Relaxed structures from a DFT study of Be on Al's site in InAl7N8 (Cm)

They can include metastable forms and reference structures, such as a clean host or a free molecule. Learned potentials proposed many of the starting structures, and made any amorphous part.

A periodic cell (Al55BeIn8N64, charge +1), relaxed in r2SCAN:
128
Lattice="-10.1702 -6.3149 -0.003 10.1702 -6.3149 0.003 0.0301 -6.3149 10.9582" pbc="T T T"
In -5.088 -9.453 0.002
N -2.963 -9.46 0.032
In 5.093 -9.467 0.008
N -8.1 -6.277 0.031
Al -5.116 -6.294 0.036
N -3.169 -6.282 0.015
N 2.131 -6.298 0.004
Al 5.072 -6.292 0.049
N -2.962 -3.129 0.009
Al -0.025 -3.12 0.039
N 1.921 -3.138 0.03
In -0.021 -12.566 0.085
N 1.924 -9.46 0.052
Al -0.001 -9.367 0.101
N 7.066 -6.266 0.065
Al -2.546 -7.846 0.936
Al 2.537 -11.036 1.007
Al -7.638 -7.881 0.971
N -0.671 -7.877 0.95
Al 2.568 -7.871 0.957
Al 7.628 -7.88 0.985
N -5.761 -7.76 1.008
N 4.446 -7.764 1.02
N -5.754 -4.836 1.022
N 4.422 -4.833 1.019
Al -2.541 -4.712 0.958
Al 2.546 -4.722 0.96
N -0.663 -4.578 1.02
N -0.659 -1.642 1.042
Al -2.598 -10.994 1.056
N -0.705 -10.6 1.508
N -3.185 -7.88 2.746
Al 0.009 -7.901 2.651
Al 0.001 -14.229 2.795
N -3.258 -11.113 2.8
N 1.892 -11.074 2.796
Al 5.076 -11.072 2.766
N -8.258 -7.925 2.774
Al -5.11 -7.871 2.753
N 1.899 -7.927 2.755
Al 5.081 -7.879 2.771
N 6.998 -7.878 2.784
N -3.175 -4.758 2.765
Al 5.024 -4.775 2.776
Al -0.01 -4.727 2.757
N 1.903 -4.729 2.768
Be 0.176 -11.265 2.876
N -0.759 -9.685 3.046
N -5.786 -6.318 3.531
N 4.349 -6.335 3.538
N -0.706 -3.176 3.538
Al -2.674 -9.514 3.574
Al 2.585 -9.505 3.636
Al -2.456 -12.634 3.666
N -0.533 -12.636 3.678
Al 2.494 -12.642 3.669
Al -7.584 -9.479 3.663
N -5.661 -9.472 3.664
N 4.508 -9.477 3.668
Al 7.574 -9.478 3.667
N -0.576 -6.37 3.654
Al -2.503 -6.324 3.651
Al 2.473 -6.328 3.661
In 0.001 -9.53 5.353
Al 0.006 -12.659 5.513
N -2.947 -12.642 5.493
N 1.955 -12.645 5.524
In 5.106 -12.625 5.487
N -8.034 -9.477 5.494
Al -5.088 -9.474 5.504
N -3.092 -9.475 5.459
N 2.095 -9.475 5.461
Al 5.076 -9.473 5.519
N 7.028 -9.478 5.519
N -2.947 -6.316 5.485
Al -0.005 -6.326 5.509
N 1.935 -6.314 5.51
In 5.111 -6.327 5.479
In 0.025 -3.174 5.493
Al -2.519 -14.215 6.447
Al 2.576 -14.218 6.448
Al -7.599 -11.051 6.437
Al -2.52 -11.062 6.423
Al 2.555 -11.057 6.432
Al 7.649 -11.055 6.446
Al -2.516 -7.894 6.42
Al 2.544 -7.894 6.431
N -0.627 -7.832 6.445
N -0.639 -14.116 6.516
N -0.637 -11.158 6.45
N -5.715 -10.94 6.487
N 4.432 -10.932 6.499
N -5.708 -8.014 6.497
N 4.423 -8.013 6.497
N -0.642 -4.872 6.516
N -8.244 -11.057 8.248
N 1.923 -11.06 8.242
Al -5.081 -11.026 8.235
N -3.162 -11.018 8.231
Al 0.012 -11.048 8.209
Al 5.094 -11.022 8.24
Al -5.062 -7.907 8.239
N -3.139 -7.896 8.24
Al 0.012 -7.881 8.234
N 1.916 -7.865 8.247
Al 5.08 -7.906 8.241
Al 0.019 -17.371 8.257
N -3.168 -14.223 8.255
Al 0.016 -14.186 8.255
N 1.931 -14.188 8.26
N 7.012 -11.024 8.256
N -0.699 -12.606 8.967
N -5.773 -9.464 9.008
N 4.388 -9.467 9.011
Al 2.51 -15.781 9.147
Al -7.58 -12.615 9.139
Al -2.588 -12.615 9.122
Al 2.626 -12.621 9.133
Al 7.589 -12.61 9.149
Al -2.476 -9.462 9.133
N -0.555 -9.462 9.142
Al 2.501 -9.464 9.136
N -0.68 -6.293 9.059
Al -2.482 -15.782 9.154
N -0.553 -15.797 9.209
N -5.66 -12.621 9.15
N 4.552 -12.623 9.153
In 0.057 -12.531 10.903

A periodic cell (Al55BeIn8N64, atomic moments summing to 0.7 μB), relaxed in r2SCAN:
128
Lattice="-10.1702 -6.3149 -0.003 10.1702 -6.3149 0.003 0.0301 -6.3149 10.9582" pbc="T T T"
In -0.001 -12.6 0.038
In -5.08 -9.474 -0.001
N -2.967 -9.475 0.007
N 1.928 -9.472 0.024
N -8.055 -6.317 -0.003
Al -5.101 -6.321 0.03
N -3.153 -6.316 0.025
N 2.119 -6.317 0.008
Al 5.062 -6.313 0.038
N 7.014 -6.316 0.029
N -2.962 -3.158 0.005
Al -0.022 -3.156 0.037
N 1.93 -3.157 0.027
Al -0.031 -9.489 0.074
Al 2.567 -11.05 0.9
Al -2.537 -11.051 0.961
N -0.66 -8.002 1.014
Al -7.627 -7.891 0.952
Al -2.534 -7.896 0.955
Al 2.548 -7.893 0.958
Al 7.643 -7.893 0.957
N -5.747 -7.778 1.014
N 4.428 -7.78 1.019
N -5.725 -4.846 1.007
N 4.422 -4.85 1.016
Al -2.533 -4.735 0.957
Al 2.544 -4.737 0.957
N -0.656 -4.623 1.016
N -0.653 -1.692 1.011
N -0.656 -10.933 1.092
Be -0.436 -11.025 2.75
Al -0.017 -14.188 2.755
N -3.192 -11.069 2.764
Al 5.081 -11.066 2.76
N 2.171 -11.035 2.762
Al -0.013 -7.955 2.754
N -8.266 -7.913 2.763
Al -5.093 -7.88 2.752
N -3.178 -7.876 2.764
N 1.909 -7.913 2.768
Al 5.09 -7.864 2.756
N 7.001 -7.873 2.766
N -3.174 -4.754 2.765
Al 5.069 -4.753 2.759
Al -0.012 -4.718 2.76
N 1.903 -4.72 2.764
N -0.713 -9.533 3.486
N -5.788 -6.314 3.529
N 4.372 -6.315 3.527
N -0.704 -3.144 3.523
N -0.567 -12.566 3.631
Al 2.486 -12.671 3.683
Al -2.487 -12.623 3.654
Al -7.585 -9.477 3.651
N -5.663 -9.469 3.662
Al -2.6 -9.476 3.653
N 4.54 -9.46 3.674
Al 7.579 -9.47 3.657
Al 2.626 -9.423 3.683
Al -2.486 -6.317 3.654
N -0.567 -6.332 3.662
Al 2.481 -6.311 3.654
In 0.016 -9.495 5.431
In -5.065 -12.63 5.477
N -2.953 -12.63 5.485
Al -0.02 -12.608 5.487
N 1.939 -12.631 5.511
N -8.04 -9.472 5.483
Al -5.097 -9.47 5.514
N -3.146 -9.471 5.505
N 2.132 -9.468 5.49
Al 5.09 -9.47 5.53
N 7.037 -9.473 5.512
In -5.056 -6.314 5.486
N -2.948 -6.317 5.486
Al -0.007 -6.324 5.516
N 1.945 -6.316 5.507
In 0.018 -3.159 5.479
Al -2.515 -14.205 6.435
Al 2.556 -14.211 6.441
Al -7.609 -11.05 6.431
Al -2.52 -11.051 6.434
Al 7.656 -11.055 6.44
Al 2.563 -11.048 6.435
Al -2.512 -7.897 6.434
Al 2.559 -7.894 6.442
N -0.638 -14.086 6.485
N -0.644 -11.159 6.495
N -5.73 -10.937 6.492
N 4.444 -10.937 6.497
N -5.734 -8.005 6.494
N 4.441 -8.006 6.499
N -0.633 -7.798 6.487
N -0.638 -4.855 6.497
N -3.16 -14.229 8.243
Al 0.005 -14.192 8.235
N 1.921 -14.191 8.246
N -8.245 -11.07 8.239
Al 0.009 -11.069 8.232
N 1.926 -11.07 8.243
Al -5.079 -11.033 8.234
N -3.163 -11.034 8.243
Al 5.095 -11.034 8.241
N 7.011 -11.036 8.246
Al -5.076 -7.911 8.234
N -3.159 -7.912 8.242
Al 0.009 -7.88 8.237
N 1.925 -7.878 8.245
Al 5.094 -7.912 8.239
Al 0.009 -4.759 8.243
N -0.692 -12.63 9.002
N -5.78 -9.471 9.001
N 4.394 -9.473 9.006
N -0.684 -6.318 9.019
Al -2.472 -15.79 9.135
Al 2.498 -15.786 9.128
Al -7.566 -12.634 9.126
N -5.642 -12.63 9.142
Al -2.578 -12.63 9.129
Al 2.607 -12.63 9.134
N 4.529 -12.631 9.146
Al 7.597 -12.632 9.137
Al -2.47 -9.474 9.131
N -0.553 -9.475 9.144
Al 2.503 -9.473 9.133
N -0.552 -15.793 9.157
In -5.039 -9.462 10.949
In 0.037 -12.63 10.957

A periodic cell (Al27BeIn4N32, charge +1), relaxed in HSE06:
64
Lattice="-5.0701 6.3149 5.4776 5.0701 6.3149 -5.4776 -5.1002 6.3149 -5.4806" pbc="T T T"
Al -0.022 11.021 -8.178
N -0.728 9.455 -7.42
Al -2.698 15.737 -7.379
Al -2.62 9.467 -7.29
Al -2.473 12.623 -7.307
N -0.548 12.616 -7.286
In -0.005 9.48 -5.465
N -2.961 12.631 -5.476
Al -5.114 15.811 -5.454
N -3.127 15.785 -5.493
N -3.019 6.334 -5.447
Al -0.018 6.302 -5.445
In -5.101 6.368 -5.392
N 1.965 6.354 -5.418
N -3.174 9.476 -5.425
N 2.115 9.468 -5.44
Al -5.101 9.561 -5.378
Al -0.023 12.62 -5.443
N -0.68 7.769 -4.489
Al -2.562 7.898 -4.482
N -5.752 11.057 -4.525
Al -2.536 11.064 -4.516
Al -2.539 14.201 -4.525
N -5.753 14.353 -4.476
N -5.758 17.291 -4.457
Al 2.478 7.938 -4.414
N -0.662 11.17 -4.433
N -5.8 8.34 -3.943
Al -5.085 11.039 -2.819
N -3.173 4.68 -2.722
Al -0.013 4.716 -2.743
N 1.901 4.741 -2.707
Al -0.082 7.847 -2.731
N 1.805 7.83 -2.675
N -3.195 7.869 -2.686
N -3.188 11.035 -2.705
Al -0.023 11.082 -2.69
Al -5.107 14.215 -2.727
N -3.186 14.217 -2.714
Be -4.908 7.668 -2.604
N -5.855 9.25 -2.451
N -0.74 6.268 -1.996
N -0.702 12.669 -1.874
Al -2.501 3.139 -1.804
N -0.572 3.135 -1.758
Al -2.621 6.287 -1.823
Al -2.516 9.444 -1.845
N -0.589 9.472 -1.813
Al -7.6 12.626 -1.819
N -5.668 12.574 -1.815
Al -2.605 12.64 -1.808
In 0.038 6.391 -0.072
In -5.089 9.396 -0.135
N -3.15 6.316 0.036
N -3.002 9.479 -0.018
Al -2.539 7.897 0.948
Al -7.614 11.04 0.949
N -5.719 11.088 0.931
Al -2.532 4.762 0.953
N -5.726 7.796 1.002
Al -2.552 11.049 0.964
N -3.175 4.749 2.774
Al -5.069 7.89 2.766
N -3.16 7.874 2.768

A periodic cell (Al27BeIn4N32, charge -1), relaxed in HSE06:
64
Lattice="-5.0701 6.3149 5.4776 5.0701 6.3149 -5.4776 -5.1002 6.3149 -5.4806" pbc="T T T"
Al -0.045 11.07 -8.197
N -0.73 9.477 -7.437
Al -2.624 9.48 -7.302
Al -2.474 12.652 -7.317
N -0.578 12.657 -7.306
Al -2.591 15.768 -7.323
N -2.983 6.312 -5.471
N -3.164 9.481 -5.45
In -0.003 9.471 -5.481
N 2.106 9.472 -5.464
N -2.977 12.636 -5.477
Al -0.042 12.642 -5.472
N -3.164 15.784 -5.459
In -5.096 6.348 -5.437
Al -0.037 6.31 -5.437
N 1.921 6.321 -5.442
Al -5.122 9.457 -5.402
Al -5.122 15.793 -5.449
N -0.684 7.785 -4.474
Al -2.581 7.894 -4.495
Al 2.571 7.902 -4.492
N -5.755 10.958 -4.476
Al -2.546 11.059 -4.523
N -0.664 11.166 -4.466
Al -2.546 14.209 -4.524
N -5.751 14.316 -4.473
N -5.758 17.255 -4.472
N -5.733 8.014 -4.396
N -3.191 4.714 -2.717
Al -0.026 4.752 -2.726
N 1.895 4.761 -2.708
Be -5.098 7.946 -2.749
N -3.231 7.921 -2.718
Al -0.038 7.875 -2.727
N 1.87 7.875 -2.71
Al -5.109 10.996 -2.726
N -3.187 11.043 -2.714
Al -0.023 11.071 -2.713
Al -5.107 14.225 -2.725
N -3.187 14.228 -2.711
N -0.741 6.312 -1.964
N -5.787 9.42 -2.005
N -0.711 12.632 -1.934
Al -2.502 3.164 -1.82
N -0.579 3.156 -1.8
Al -2.657 6.344 -1.846
Al -2.535 9.451 -1.842
N -0.597 9.473 -1.816
Al -7.588 12.623 -1.822
N -5.665 12.622 -1.817
Al -2.606 12.631 -1.819
In -5.082 9.448 -0.062
N -3.153 6.32 0.031
In 0.015 6.317 -0.023
N -2.97 9.473 0.008
Al -2.535 4.742 0.954
N -5.737 7.788 1.018
Al -2.537 7.898 0.954
Al -7.618 11.049 0.952
Al -2.54 11.047 0.957
N -5.733 11.138 0.999
N -3.173 4.75 2.766
Al -5.09 7.877 2.763
N -3.17 7.876 2.771

A periodic cell (Al27BeIn4N32, net moment 1 μB), relaxed in HSE06:
64
Lattice="-5.0701 6.3149 5.4776 5.0701 6.3149 -5.4776 -5.1002 6.3149 -5.4806" pbc="T T T"
Al -0.047 11.075 -8.202
N -0.732 9.489 -7.436
Al -2.625 9.48 -7.308
Al -2.517 12.637 -7.304
N -0.594 12.7 -7.328
Al -2.627 15.787 -7.305
N -3.17 9.478 -5.453
In 0.003 9.487 -5.489
N 2.107 9.472 -5.466
In -5.084 12.633 -5.485
N -2.978 12.633 -5.471
Al -0.05 12.656 -5.468
In -5.096 6.347 -5.441
Al -0.03 6.302 -5.445
N 1.92 6.318 -5.447
Al -5.13 9.459 -5.4
Al -5.112 15.797 -5.431
N -3.164 15.789 -5.448
Al -2.531 7.897 -4.59
N -0.654 7.789 -4.48
Al 2.536 7.896 -4.516
N -5.754 10.955 -4.472
Al -2.544 11.055 -4.523
N -0.663 11.172 -4.473
Al -2.545 14.21 -4.519
N -5.752 14.318 -4.471
N -5.755 17.265 -4.47
N -5.751 8.007 -4.387
N -3.192 4.711 -2.713
Al -0.021 4.741 -2.726
N 1.895 4.761 -2.708
Be -5.545 7.92 -2.73
N -2.913 7.91 -2.716
Al -0.024 7.88 -2.725
N 1.885 7.878 -2.71
Al -5.111 10.993 -2.728
N -3.186 11.038 -2.711
Al -0.013 11.091 -2.723
Al -5.11 14.229 -2.721
N -3.191 14.227 -2.711
N -0.717 6.313 -1.959
N -5.806 9.412 -1.997
N -0.712 12.639 -1.932
Al -2.5 3.151 -1.821
N -0.579 3.153 -1.795
Al -2.61 6.263 -1.795
Al -2.468 9.533 -1.793
N -0.559 9.487 -1.811
Al -7.585 12.626 -1.832
N -5.663 12.615 -1.819
Al -2.606 12.638 -1.821
In -5.081 9.448 -0.054
N -3.159 6.315 0.034
N -2.971 9.478 0.013
N -8.054 12.625 -0.001
Al -2.532 4.737 0.96
N -5.737 7.795 1.018
Al -2.534 7.899 0.957
Al -7.613 11.051 0.953
N -5.73 11.14 1
Al -2.536 11.054 0.961
N -3.169 4.755 2.765
Al -5.088 7.879 2.762
N -3.168 7.878 2.767

A periodic cell (Al27BeIn4N32, charge +1), relaxed in DD-RSH-CAM:
64
Lattice="-5.0701 6.3149 5.4776 5.0701 6.3149 -5.4776 -5.1002 6.3149 -5.4806" pbc="T T T"
Al -0.022 11.021 -8.179
N -0.728 9.456 -7.423
Al -2.701 15.737 -7.382
Al -2.618 9.467 -7.292
Al -2.474 12.624 -7.305
N -0.549 12.616 -7.285
In -0.009 9.479 -5.465
N -2.961 12.631 -5.476
Al -5.116 15.808 -5.453
N -3.124 15.784 -5.494
N -3.015 6.333 -5.448
Al -0.019 6.302 -5.444
In -5.098 6.355 -5.399
N 1.968 6.355 -5.417
N -3.173 9.475 -5.425
N 2.114 9.468 -5.439
Al -5.1 9.567 -5.376
Al -0.023 12.62 -5.441
N -0.681 7.766 -4.487
Al -2.561 7.895 -4.482
N -5.754 11.055 -4.524
Al -2.535 11.066 -4.516
Al -2.538 14.198 -4.525
N -5.753 14.353 -4.475
N -5.759 17.285 -4.455
Al 2.475 7.943 -4.411
N -0.663 11.171 -4.435
N -5.802 8.343 -3.944
Al -5.085 11.041 -2.824
N -3.173 4.681 -2.721
Al -0.012 4.72 -2.741
N 1.902 4.741 -2.708
Al -0.082 7.846 -2.732
N 1.804 7.831 -2.674
N -3.195 7.868 -2.686
N -3.189 11.036 -2.706
Al -0.025 11.081 -2.693
Al -5.106 14.218 -2.728
N -3.185 14.217 -2.713
Be -4.911 7.672 -2.606
N -5.857 9.254 -2.451
N -0.739 6.27 -1.996
N -0.703 12.667 -1.88
Al -2.501 3.14 -1.803
N -0.573 3.136 -1.758
Al -2.619 6.288 -1.824
Al -2.517 9.444 -1.844
N -0.59 9.471 -1.814
Al -7.6 12.625 -1.82
N -5.669 12.575 -1.816
Al -2.605 12.64 -1.809
In 0.035 6.39 -0.07
In -5.086 9.397 -0.12
N -3.149 6.316 0.036
N -2.998 9.479 -0.018
Al -2.537 7.898 0.948
Al -7.612 11.041 0.949
N -5.72 11.094 0.936
Al -2.531 4.762 0.952
N -5.727 7.792 1.006
Al -2.55 11.048 0.965
N -3.176 4.749 2.772
Al -5.07 7.889 2.768
N -3.16 7.874 2.768

A periodic cell (Al27BeIn4N32, charge -1), relaxed in DD-RSH-CAM:
64
Lattice="-5.0701 6.3149 5.4776 5.0701 6.3149 -5.4776 -5.1002 6.3149 -5.4806" pbc="T T T"
Al -0.046 11.067 -8.197
N -0.731 9.476 -7.439
Al -2.623 9.48 -7.303
Al -2.475 12.651 -7.315
N -0.581 12.653 -7.304
Al -2.59 15.769 -7.324
N -2.983 6.313 -5.47
N -3.162 9.48 -5.45
In -0.005 9.471 -5.48
N 2.106 9.473 -5.464
N -2.977 12.635 -5.477
Al -0.043 12.641 -5.47
N -3.162 15.784 -5.458
In -5.098 6.348 -5.436
Al -0.037 6.31 -5.435
N 1.923 6.32 -5.442
Al -5.122 9.458 -5.402
Al -5.123 15.793 -5.446
N -0.683 7.783 -4.473
Al -2.578 7.892 -4.495
Al 2.571 7.904 -4.492
N -5.756 10.956 -4.475
Al -2.545 11.061 -4.522
N -0.665 11.167 -4.464
Al -2.545 14.207 -4.523
N -5.752 14.318 -4.472
N -5.758 17.253 -4.47
N -5.735 8.018 -4.398
Be -5.099 7.949 -2.751
N -3.191 4.715 -2.717
Al -0.026 4.753 -2.728
N 1.894 4.759 -2.709
N -3.228 7.92 -2.718
Al -0.037 7.874 -2.728
N 1.872 7.875 -2.71
Al -5.11 10.997 -2.728
N -3.188 11.043 -2.714
Al -0.024 11.072 -2.714
Al -5.107 14.226 -2.726
N -3.187 14.228 -2.711
N -0.739 6.312 -1.966
N -5.788 9.424 -2.006
N -0.711 12.633 -1.936
Al -2.502 3.164 -1.819
N -0.581 3.156 -1.802
Al -2.653 6.344 -1.846
Al -2.534 9.451 -1.841
N -0.597 9.472 -1.816
Al -7.589 12.624 -1.82
N -5.666 12.623 -1.817
Al -2.605 12.63 -1.82
In -5.084 9.447 -0.061
N -3.151 6.32 0.03
In 0.013 6.317 -0.021
N -2.97 9.472 0.007
Al -2.534 4.741 0.954
N -5.738 7.785 1.019
Al -2.536 7.9 0.955
Al -2.539 11.044 0.957
Al -7.617 11.051 0.952
N -5.734 11.141 1
N -3.173 4.751 2.766
Al -5.092 7.875 2.761
N -3.171 7.876 2.77

A periodic cell (Al27BeIn4N32, net moment 1 μB), relaxed in DD-RSH-CAM:
64
Lattice="-5.0701 6.3149 5.4776 5.0701 6.3149 -5.4776 -5.1002 6.3149 -5.4806" pbc="T T T"
Al -0.048 11.073 -8.203
N -0.732 9.488 -7.437
Al -2.624 9.479 -7.309
Al -2.519 12.635 -7.302
N -0.597 12.698 -7.328
Al -2.628 15.788 -7.305
N -3.169 9.477 -5.452
In 0.001 9.487 -5.488
N 2.106 9.474 -5.467
In -5.086 12.632 -5.483
N -2.979 12.632 -5.47
Al -0.052 12.655 -5.466
In -5.1 6.346 -5.441
Al -0.029 6.304 -5.443
N 1.922 6.316 -5.447
Al -5.133 9.459 -5.399
Al -5.112 15.796 -5.429
N -3.162 15.789 -5.447
Al -2.523 7.895 -4.596
N -0.653 7.788 -4.478
Al 2.534 7.899 -4.518
N -5.756 10.953 -4.471
Al -2.543 11.058 -4.523
N -0.665 11.174 -4.472
Al -2.544 14.208 -4.519
N -5.753 14.321 -4.47
N -5.756 17.262 -4.469
N -5.756 8.009 -4.389
N -3.192 4.712 -2.714
Al -0.021 4.743 -2.727
N 1.895 4.758 -2.709
Be -5.558 7.922 -2.732
N -2.894 7.91 -2.715
Al -0.017 7.878 -2.726
N 1.889 7.878 -2.71
Al -5.113 10.993 -2.73
N -3.187 11.038 -2.711
Al -0.013 11.091 -2.724
Al -5.11 14.23 -2.723
N -3.191 14.227 -2.712
N -0.714 6.314 -1.961
N -5.81 9.415 -1.998
N -0.712 12.638 -1.935
Al -2.501 3.151 -1.821
N -0.581 3.153 -1.797
Al -2.602 6.257 -1.792
Al -2.463 9.539 -1.788
N -0.558 9.486 -1.811
Al -7.586 12.626 -1.83
N -5.665 12.616 -1.818
Al -2.605 12.638 -1.823
In -5.085 9.449 -0.052
N -3.158 6.316 0.033
N -2.971 9.478 0.014
N -8.054 12.625 0
Al -2.531 4.735 0.96
N -5.738 7.792 1.018
Al -2.532 7.901 0.958
Al -7.611 11.053 0.953
N -5.731 11.143 1.001
Al -2.534 11.052 0.962
N -3.17 4.756 2.765
Al -5.089 7.878 2.76
N -3.169 7.879 2.767
